Relaxed point defects in Ca2PdIn8 (P4/mmm)

Each is one defect in a periodic cell, named by the atoms that it adds and removes. Nearby atoms may have rearranged, and its site needn't be the most stable one. Unless it was free, the lattice is the bulk crystal's, which may come from another functional.

One Pd vacancy (Ca10In40Pd4), relaxed in r2SCAN:
54
Lattice="-4.7041 0 -12.1399 14.1124 -4.7041 12.1399 -18.8166 -4.7041 -12.1399" pbc="T T T"
Ca -18.823 -4.7 -20.512
In -16.453 -4.696 -18.201
Ca -18.804 -4.702 -15.934
Ca -14.094 -4.708 -15.898
In -11.744 -2.357 -15.821
In -14.074 -7.054 -13.667
In -9.367 -2.359 -13.667
In -16.55 -4.709 -13.623
In -11.774 -4.705 -13.646
Pd -14.16 -4.7 -12.127
Pd -9.414 -4.745 -12.147
In -16.562 -4.709 -10.659
In -9.446 -7.14 -10.649
In -11.77 -4.717 -10.624
In -7.063 -4.701 -10.623
In -9.434 -2.356 -10.624
In -4.742 -2.263 -10.648
In -11.786 -7.057 -8.45
In -7.093 -7.049 -8.453
Ca -9.429 -4.695 -8.381
Ca -4.714 -4.713 -8.383
In -2.378 -2.352 -8.45
In -7.081 -2.348 -8.442
In -9.409 -7.049 -6.082
In -4.694 -7.048 -6.055
In -7.058 -4.699 -6.069
In -2.35 -4.709 -6.071
In -9.408 -2.352 -6.07
In -4.714 -2.361 -6.085
In 0.001 -2.36 -6.058
In -2.352 0 -6.07
Ca -4.695 -4.695 -3.757
Ca 0.02 -4.714 -3.759
In -7.03 -7.057 -3.69
In -2.327 -7.06 -3.698
In -2.315 -2.359 -3.687
In 2.377 -2.352 -3.689
In -4.666 -7.145 -1.492
In 0.025 -7.052 -1.516
In -2.345 -4.707 -1.517
In 2.361 -4.691 -1.516
In 7.154 -4.699 -1.481
In 0.037 -2.268 -1.491
Pd 0.006 -4.663 0.007
Pd 4.752 -4.708 -0.013
In -0.041 -7.049 1.527
In 2.366 -4.704 1.506
In 7.142 -4.7 1.483
In 4.666 -2.354 1.527
In 2.335 -7.051 3.681
Ca 4.686 -4.701 3.758
Ca 9.396 -4.707 3.795
In 7.045 -4.712 6.061
Ca 9.415 -4.708 8.372

One Ca vacancy (Ca9In40Pd5), relaxed in r2SCAN:
54
Lattice="-4.7041 0 -12.1399 14.1124 -4.7041 12.1399 -18.8166 -4.7041 -12.1399" pbc="T T T"
Ca -18.817 -4.705 -20.524
In -16.466 -4.714 -18.206
Ca -18.817 -4.713 -15.893
Ca -14.092 -4.726 -15.917
In -11.739 -2.358 -15.836
In -14.076 -7.055 -13.652
In -9.37 -2.356 -13.652
In -16.443 -4.705 -13.631
In -11.758 -4.712 -13.642
Pd -18.813 -4.7 -12.187
Pd -14.119 -4.713 -12.107
Pd -9.409 -4.706 -12.106
In -16.551 -4.707 -10.556
In -11.759 -4.72 -10.614
In -7.056 -4.7 -10.609
In -9.429 -2.341 -10.608
In -9.442 -7.137 -10.544
In -4.737 -2.266 -10.547
In -11.73 -7.117 -8.435
In -7.147 -7.109 -8.441
Ca -9.419 -4.687 -8.384
Ca -4.715 -4.717 -8.383
In -7.02 -2.289 -8.44
In -2.441 -2.272 -8.433
In -9.412 -7.165 -6.192
In -4.709 -2.235 -6.197
In -4.709 -7.06 -6.068
In -7.057 -4.708 -6.087
In -2.355 -4.707 -6.06
In -9.409 -2.352 -6.071
In -0.005 -2.351 -6.076
Ca -4.698 -4.685 -3.774
Ca 0.032 -4.699 -3.769
In -7.023 -7.066 -3.696
In -2.328 -7.061 -3.686
In -2.327 -2.357 -3.698
In 2.381 -2.355 -3.698
In 0.033 -7.064 -1.508
In -4.659 -7.037 -1.496
In -2.351 -4.702 -1.5
In 2.354 -4.71 -1.506
In 7.051 -4.699 -1.495
In 0.034 -2.368 -1.495
Pd 0 -4.703 0.025
Pd 4.713 -4.701 0.015
In -0.053 -7.062 1.535
In 2.347 -4.68 1.522
In 4.663 -2.355 1.537
In 7.139 -4.698 1.586
In 2.326 -7.053 3.699
Ca 4.676 -4.701 3.757
In 7.153 -4.697 5.955
In 11.659 -4.701 5.954
Ca 9.42 -4.708 8.391

One interstitial H atom (Ca8HIn32Pd4), relaxed in r2SCAN with the lattice free:
45
Lattice="9.4823 0 0.0327 0 9.4343 0 -4.699 -4.7172 12.104" pbc="T T T"
Pd 0.001 4.688 0.021
Pd 0.001 9.411 0.021
In 2.378 -0.081 1.522
In 7.111 0.016 1.546
In 0.05 2.332 1.52
In 4.697 2.332 1.513
In 7.111 4.649 1.546
In 2.378 4.746 1.522
In -0.019 7.049 1.523
In 4.822 7.049 1.607
In 2.359 2.332 3.689
In 7.111 2.332 3.694
In 2.375 7.049 3.691
In 7.128 7.049 3.72
Ca 0.006 -0.045 3.755
Ca 4.739 -0.013 3.78
Ca 0.006 4.709 3.755
Ca 4.739 4.677 3.78
In -0.271 2.332 5.988
In -2.353 -0.258 6.063
In 2.368 0.172 6.059
In 4.996 2.332 6.052
In 2.368 4.492 6.059
In -2.353 4.922 6.063
In 0.215 7.049 6.116
In 4.522 7.049 6.061
In 2.585 2.332 8.343
In -2.317 -2.385 8.435
In 2.361 -2.385 8.448
Ca 4.755 -0.062 8.376
Ca 0.043 0.091 8.397
In -2.445 2.332 8.416
Ca 0.043 4.574 8.397
Ca 4.755 4.727 8.376
H 0.692 2.332 9.009
In 0.036 -2.385 10.595
In 4.723 -2.385 10.643
In -2.359 -0.065 10.601
In 2.423 -0.032 10.641
In 4.764 2.332 10.648
In -2.359 4.73 10.601
In 2.423 4.697 10.641
In -0.276 2.332 10.784
Pd 0.05 -0.026 12.117
Pd 0.05 4.69 12.117

One interstitial He atom (Ca12HeIn48Pd6), relaxed in r2SCAN with the lattice free:
67
Lattice="0 14.1751 0 -9.4252 -14.1751 0 -14.1379 -14.1751 12.108" pbc="T T T"
Pd -9.415 -9.43 0.014
Pd -9.411 -4.712 0.014
Pd -4.695 -4.712 0.014
Pd -9.415 0.006 0.014
Pd -4.691 0.006 0.014
He -7.053 2.375 0.014
Pd -4.691 4.745 0.014
In -9.489 -11.8 1.53
In -7.053 -9.36 1.525
In -9.418 -7.066 1.53
In -7.053 -4.712 1.523
In -9.418 -2.358 1.53
In -4.688 -2.358 1.53
In -7.053 -0.064 1.525
In -2.34 -0.015 1.525
In -4.617 2.375 1.53
In -2.34 4.766 1.525
In -4.688 7.109 1.53
In -2.34 9.463 1.523
In -11.766 -11.8 3.739
In -11.766 -7.075 3.731
In -7.053 -7.066 3.736
In -7.053 -2.358 3.736
In -11.766 -2.349 3.731
In -7.053 2.375 3.67
Ca -9.406 -9.437 3.755
Ca -9.412 -4.712 3.764
Ca -4.694 -4.712 3.764
Ca -9.406 0.013 3.755
Ca -4.701 0.013 3.755
Ca -4.701 4.738 3.755
In -16.478 -18.887 6.068
In -14.122 -16.519 6.068
In -16.478 -14.151 6.065
In -14.122 -11.8 6.068
In -16.478 -9.448 6.065
In -11.766 -9.448 6.072
In -14.122 -7.08 6.068
In -9.409 -7.08 6.068
In -11.766 -4.712 6.069
In -9.409 -2.344 6.068
In -11.766 0.024 6.072
In -9.409 2.375 6.068
Ca -18.832 -18.887 8.373
In -16.478 -16.524 8.406
Ca -18.838 -14.162 8.382
Ca -14.118 -14.162 8.382
In -16.478 -11.8 8.398
Ca -18.838 -9.437 8.382
Ca -14.118 -9.437 8.382
In -16.478 -7.075 8.406
In -11.766 -7.066 8.4
Ca -14.125 -4.712 8.373
In -11.766 -2.358 8.4
In -11.766 -11.8 8.467
In -21.191 -23.535 10.612
In -18.826 -21.241 10.607
In -21.191 -18.887 10.614
In -18.826 -16.533 10.607
In -21.191 -14.239 10.612
In -16.478 -14.19 10.611
In -18.755 -11.8 10.607
In -14.201 -11.8 10.607
In -16.478 -9.41 10.611
In -14.131 -7.066 10.607
In -16.478 -4.712 10.614
In -14.131 -2.358 10.607

One interstitial N atom (Ca12In48NPd6), relaxed in r2SCAN with the lattice free:
67
Lattice="0 14.1517 0 -9.3908 -14.1517 0 -14.0862 -14.1517 12.1639" pbc="T T T"
Pd -4.693 -4.718 0.013
Pd -9.388 0 0.023
Pd -4.693 4.717 0.013
In -9.388 -11.785 1.502
In -7.049 -9.441 1.513
In -9.388 -7.076 1.517
In -7.049 -4.711 1.513
In -9.388 -2.367 1.502
In -4.693 -2.345 1.528
In -7.02 0 1.509
In -2.365 0 1.509
In -4.693 2.345 1.528
In -2.336 4.711 1.513
In -4.693 7.076 1.509
In -2.336 9.44 1.513
In -11.744 -11.79 3.724
In -11.73 -7.076 3.716
In -7.046 -7.076 3.716
Ca -4.693 -4.727 3.744
In -11.744 -2.362 3.724
In -7.032 -2.362 3.724
Ca -9.388 0 3.748
In -7.032 2.361 3.724
Ca -4.693 4.727 3.744
Ca -9.388 -9.462 3.779
Ca -9.388 -4.691 3.779
Ca -4.693 0 3.802
In -16.403 -18.931 6.081
In -14.083 -16.587 6.081
In -16.401 -14.152 6.081
In -11.766 -14.152 6.081
In -14.083 -11.717 6.081
In -16.403 -9.373 6.081
In -11.764 -9.373 6.081
In -14.083 -7.076 6.081
In -9.388 -7.076 6.081
In -11.764 -4.779 6.081
In -9.388 -2.372 6.081
N -9.388 0 6.081
In -9.388 2.371 6.081
Ca -18.779 -18.842 8.383
In -16.423 -16.513 8.438
Ca -18.779 -14.152 8.414
Ca -14.083 -14.152 8.36
In -16.423 -11.79 8.438
In -11.744 -11.79 8.438
Ca -18.779 -9.462 8.383
Ca -14.083 -9.425 8.418
In -16.437 -7.076 8.445
In -11.73 -7.076 8.445
Ca -14.083 -4.727 8.418
In -11.744 -2.362 8.438
In -21.118 -23.592 10.649
In -18.779 -21.228 10.645
In -21.118 -18.863 10.649
In -14.083 -11.807 10.634
In -16.44 -9.441 10.649
In -16.44 -4.711 10.649
In -14.083 -2.345 10.634
In -18.779 -16.519 10.66
In -21.147 -14.152 10.652
In -16.411 -14.152 10.652
In -18.779 -11.785 10.66
In -14.083 -7.076 10.653
Pd -18.779 -14.152 12.139
Pd -14.083 -9.434 12.149
Pd -14.083 -4.718 12.149

One interstitial C atom (CCa12In48Pd6), relaxed in r2SCAN with the lattice free:
67
Lattice="0 14.1579 0 -9.4297 -14.1579 0 -14.1445 -14.1579 12.14" pbc="T T T"
Pd -9.393 -9.456 0.001
Pd -4.72 4.701 0.001
In -2.342 4.701 1.444
In -9.402 -11.841 1.501
In -7.056 -9.456 1.459
In -9.402 -7.072 1.501
In -7.056 -4.706 1.473
In -9.451 -2.377 1.51
In -4.661 -2.377 1.51
In -7.056 -0.049 1.473
In -2.342 -0.021 1.502
In -4.711 2.317 1.501
In -4.711 7.086 1.501
In -2.342 9.424 1.502
In -11.771 -11.864 3.696
Ca -9.498 -9.456 3.745
In -7.056 -7.107 3.738
In -11.771 -7.048 3.696
In -11.771 -2.377 3.732
In -7.056 -2.377 3.672
In -7.056 2.352 3.738
Ca -4.614 4.701 3.745
Ca -9.386 -4.735 3.753
Ca -4.727 -4.735 3.753
Ca -9.386 -0.02 3.753
Ca -4.727 -0.02 3.753
C -7.056 4.701 3.761
In -16.486 -18.889 6.105
In -14.145 -16.535 6.068
In -16.486 -14.182 6.105
In -14.098 -11.843 6.081
In -16.486 -9.456 6.073
In -11.771 -9.456 6.113
In -14.098 -7.069 6.081
In -9.444 -7.069 6.081
In -11.771 -4.747 6.062
In -9.397 -2.377 6.068
In -11.771 -0.008 6.062
In -9.444 2.314 6.081
Ca -18.849 -18.88 8.392
Ca -18.849 -14.191 8.392
Ca -14.123 -14.191 8.392
In -16.486 -11.859 8.425
In -11.771 -11.838 8.408
Ca -18.808 -9.456 8.37
Ca -14.164 -9.456 8.37
In -16.486 -7.054 8.425
In -11.771 -7.075 8.408
Ca -14.123 -4.722 8.392
In -11.771 -2.377 8.402
In -16.486 -16.535 8.451
In -21.201 -23.614 10.571
In -18.849 -21.255 10.618
In -21.201 -18.909 10.617
In -18.885 -16.535 10.625
In -21.201 -14.162 10.617
In -16.486 -14.2 10.631
In -18.849 -11.816 10.618
In -14.124 -11.816 10.618
In -16.486 -9.456 10.6
In -14.124 -7.097 10.618
In -16.486 -4.712 10.632
In -14.087 -2.377 10.625
Pd -18.837 -18.888 12.122
Pd -18.837 -14.183 12.122
Pd -14.135 -4.73 12.122
Pd -14.135 -0.025 12.122

One interstitial O atom (Ca12In48OPd6), relaxed in r2SCAN with the lattice free:
67
Lattice="0.0051 14.1805 0 -9.4239 -14.1839 0 -14.1333 -14.1856 12.1392" pbc="T T T"
Pd -9.399 -9.461 0.01
Pd -4.696 0 0.031
In -9.416 -11.846 1.499
In -7.034 -9.445 1.497
In -9.413 -7.095 1.493
In -7.047 -4.737 1.499
In -4.726 -2.374 1.499
In -9.387 -2.344 1.504
In -7.084 -0.004 1.491
In -2.313 0.001 1.51
In -4.682 2.378 1.503
In -2.345 4.705 1.49
In -4.681 7.084 1.493
In -2.343 9.466 1.487
In -7.033 2.391 3.648
In -11.764 -11.823 3.744
Ca -9.415 -9.452 3.715
In -11.768 -7.087 3.68
In -7.042 -7.097 3.696
Ca -9.406 -4.756 3.712
Ca -4.7 -4.721 3.733
In -11.754 -2.361 3.684
In -7.064 -2.368 3.741
Ca -4.717 -0.001 3.693
Ca -4.681 4.734 3.74
Ca -9.394 0.007 3.874
In -14.077 -16.618 6.055
In -16.287 -14.239 6.055
In -11.974 -14.218 6.055
In -14.185 -11.779 6.055
In -16.447 -9.468 6.055
In -11.802 -9.328 6.055
In -14.164 -7.087 6.055
In -9.38 -7.12 6.055
In -11.776 -4.864 6.055
In -7.051 -4.736 6.055
In -9.554 -2.57 6.055
O -9.035 0.362 6.055
In -9.453 2.546 6.055
Ca -18.818 -14.176 8.236
Ca -18.83 -18.939 8.399
In -16.488 -16.552 8.37
Ca -14.141 -14.185 8.418
In -11.764 -11.823 8.367
Ca -18.834 -9.456 8.396
Ca -14.105 -9.45 8.371
In -16.46 -7.101 8.414
In -11.768 -7.087 8.43
Ca -14.118 -4.724 8.378
In -11.754 -2.361 8.427
In -16.457 -11.793 8.462
In -21.193 -23.663 10.621
In -18.837 -21.279 10.618
In -21.191 -18.902 10.624
In -18.811 -16.528 10.607
In -21.156 -14.187 10.6
In -16.508 -14.188 10.62
In -18.834 -11.85 10.612
In -14.106 -11.805 10.607
In -16.452 -9.448 10.614
In -14.105 -7.1 10.618
In -16.466 -4.74 10.611
In -14.145 -2.377 10.612
Pd -23.54 -18.914 12.137
Pd -18.831 -18.912 12.113
Pd -14.12 -14.184 12.08
Pd -18.818 -9.464 12.1

One interstitial F atom (Ca12FIn48Pd6), relaxed in r2SCAN with the lattice free:
67
Lattice="0 14.2266 0 -9.4289 -14.2266 0 -14.1433 -14.2266 12.1512" pbc="T T T"
Pd -9.42 -4.747 0.028
Pd -9.42 -0.004 0.028
Pd -4.693 4.738 0.063
In -9.375 -11.833 1.509
In -7.102 -9.489 1.493
In -9.375 -7.145 1.509
In -7.044 -4.715 1.515
In -9.464 -2.376 1.494
In -4.662 -2.376 1.499
In -7.044 -0.037 1.515
In -2.368 0.037 1.49
In -4.761 2.335 1.5
In -2.294 4.738 1.512
In -4.761 7.14 1.5
In -2.368 9.438 1.49
In -11.78 -11.854 3.648
In -11.78 -7.124 3.648
Ca -4.707 4.738 3.637
In -7.064 -7.123 3.729
Ca -9.425 -4.72 3.707
In -11.785 -2.376 3.659
In -7.048 -2.376 3.678
Ca -9.425 -0.031 3.707
In -7.064 2.372 3.729
Ca -4.707 -4.748 3.757
Ca -4.707 -0.004 3.757
Ca -9.409 -9.489 3.86
In -14.346 -16.602 6.07
In -14.025 -11.929 6.07
In -16.084 -9.489 6.07
In -12.023 -9.489 6.07
F -8.982 -9.489 6.07
In -14.025 -7.049 6.07
In -9.81 -6.819 6.07
In -7.092 -4.933 6.07
In -11.819 -4.412 6.07
In -9.23 -2.376 6.07
In -11.819 -0.34 6.07
In -7.092 0.181 6.07
In -9.81 2.067 6.07
Ca -18.838 -9.489 8.28
Ca -18.853 -18.947 8.433
Ca -18.853 -14.258 8.433
Ca -14.136 -14.23 8.383
In -16.492 -11.855 8.411
In -16.492 -7.123 8.411
Ca -14.136 -4.748 8.383
In -16.476 -16.602 8.463
In -11.78 -11.854 8.492
Ca -14.136 -9.489 8.504
In -11.78 -7.124 8.492
In -11.785 -2.376 8.481
In -21.152 -23.716 10.628
In -18.804 -21.372 10.631
In -18.892 -16.602 10.646
In -16.473 -14.264 10.626
In -14.189 -11.892 10.64
In -18.804 -11.833 10.631
In -16.531 -9.489 10.647
In -14.189 -7.086 10.64
In -16.473 -4.715 10.626
In -14.091 -2.376 10.641
In -21.225 -19.015 10.651
In -21.225 -14.19 10.651
Pd -18.848 -18.974 12.112
Pd -18.848 -14.231 12.112
Pd -14.122 -9.489 12.078

One interstitial Zn atom (Ca12In48Pd6Zn), relaxed in r2SCAN with the lattice free:
67
Lattice="0 14.3006 0 -9.4333 -14.3006 0 -14.15 -14.3006 12.1168" pbc="T T T"
In -9.429 -11.95 1.507
In -7.072 -9.611 1.465
In -9.465 -7.21 1.482
In -7.072 -4.656 1.477
In -9.469 -2.424 1.503
In -4.675 -2.424 1.503
In -7.072 -0.12 1.503
In -2.356 0.022 1.483
In -4.716 2.35 1.507
In -2.356 4.702 1.548
In -4.68 7.091 1.482
In -2.356 9.439 1.499
In -7.072 -7.08 3.346
In -7.072 2.253 3.547
In -11.789 -7.246 3.612
In -11.789 -11.918 3.674
Ca -9.442 -4.794 3.731
Ca -4.703 -4.794 3.731
In -11.789 -2.424 3.652
In -7.072 -2.409 3.7
Ca -9.457 -0.061 3.721
Ca -4.688 -0.061 3.721
Ca -9.29 -9.571 3.845
Ca -4.854 4.73 3.845
In -14.291 -16.702 6.053
In -13.924 -12.052 6.053
In -11.789 -9.664 6.053
In -13.678 -7.092 6.053
In -9.9 -7.092 6.053
In -7.072 -4.714 6.053
In -11.789 -4.521 6.053
In -9.287 -2.402 6.053
In -11.789 -0.182 6.053
In -7.072 -0.032 6.053
In -9.654 2.249 6.053
Zn -7.072 3.429 6.053
In -7.072 6.132 6.053
Ca -18.724 -9.571 8.261
Ca -14.288 -9.571 8.261
Ca -18.875 -19.094 8.375
In -16.506 -16.709 8.406
Ca -18.89 -14.362 8.385
Ca -14.121 -14.362 8.385
In -11.789 -11.918 8.432
Ca -14.136 -4.794 8.375
In -11.789 -7.246 8.494
In -11.789 -2.424 8.454
In -16.506 -12.047 8.559
In -16.506 -7.08 8.76
In -21.222 -23.899 10.558
In -18.898 -21.51 10.624
In -21.222 -19.162 10.607
In -18.903 -16.724 10.603
In -16.506 -14.42 10.603
In -21.222 -14.278 10.623
In -18.862 -11.95 10.599
In -14.149 -11.95 10.599
In -16.506 -9.611 10.641
In -14.113 -7.21 10.624
In -16.506 -4.656 10.629
In -14.109 -2.424 10.603
Pd -18.864 -19.109 12.111
Pd -18.864 -14.338 12.111
Pd -18.864 -9.591 12.111
Pd -14.147 -9.591 12.111
Pd -14.147 -4.808 12.111
Pd -14.147 -0.037 12.111

One interstitial B atom (BCa12In48Pd6), relaxed in r2SCAN with the lattice free:
67
Lattice="0 14.129 0 -9.3318 -14.129 0 -13.9978 -14.129 12.32" pbc="T T T"
Pd -9.345 -4.727 0.016
Pd -4.682 -4.727 0.016
In -9.225 -11.792 1.401
In -7.014 -9.509 1.44
In -7.014 0.054 1.44
In -4.802 2.337 1.401
In -9.349 -7.11 1.524
In -7.014 -4.727 1.522
In -9.349 -2.345 1.524
In -4.679 -2.345 1.524
In -2.348 -0.015 1.503
In -2.348 4.689 1.503
In -4.679 7.019 1.524
In -2.348 9.402 1.517
B -7.014 2.337 2.504
In -11.68 -11.792 3.656
In -7.014 -7.093 3.706
In -7.014 -2.362 3.706
Ca -9.244 -9.544 3.783
In -11.68 -7.139 3.767
Ca -9.362 -4.727 3.779
Ca -4.665 -4.727 3.779
In -11.68 -2.316 3.767
Ca -9.244 0.089 3.783
Ca -4.783 0.089 3.783
Ca -4.783 4.585 3.783
In -7.014 2.337 4.787
In -14.021 -16.513 6.117
In -11.68 -9.353 6.108
In -14.021 -7.071 6.117
In -9.339 -7.071 6.117
In -11.68 -4.727 6.129
In -7.014 -4.727 6.12
In -9.339 -2.384 6.117
In -11.68 -0.102 6.108
In -16.345 -14.412 6.233
In -13.683 -11.792 6.236
In -16.345 -9.172 6.233
In -9.676 2.337 6.236
Ca -18.698 -18.857 8.487
Ca -18.68 -14.165 8.513
Ca -14.011 -14.165 8.513
In -16.345 -11.792 8.533
Ca -18.68 -9.419 8.513
Ca -14.011 -9.419 8.513
In -11.68 -7.085 8.517
Ca -13.993 -4.728 8.487
In -11.68 -2.37 8.517
In -16.345 -16.573 8.563
In -16.345 -7.011 8.563
In -11.68 -11.792 8.677
In -21.011 -23.548 10.761
In -18.691 -21.189 10.773
In -21.011 -18.857 10.788
In -18.691 -16.524 10.773
In -21.011 -14.165 10.761
In -16.345 -14.181 10.765
In -18.589 -11.792 10.765
In -14.102 -11.792 10.765
In -16.345 -9.403 10.765
In -14 -7.06 10.773
In -16.345 -4.728 10.808
In -14 -2.395 10.773
Pd -18.661 -14.177 12.273
Pd -14.03 -14.177 12.273
Pd -18.661 -9.407 12.273
Pd -14.03 -9.407 12.273
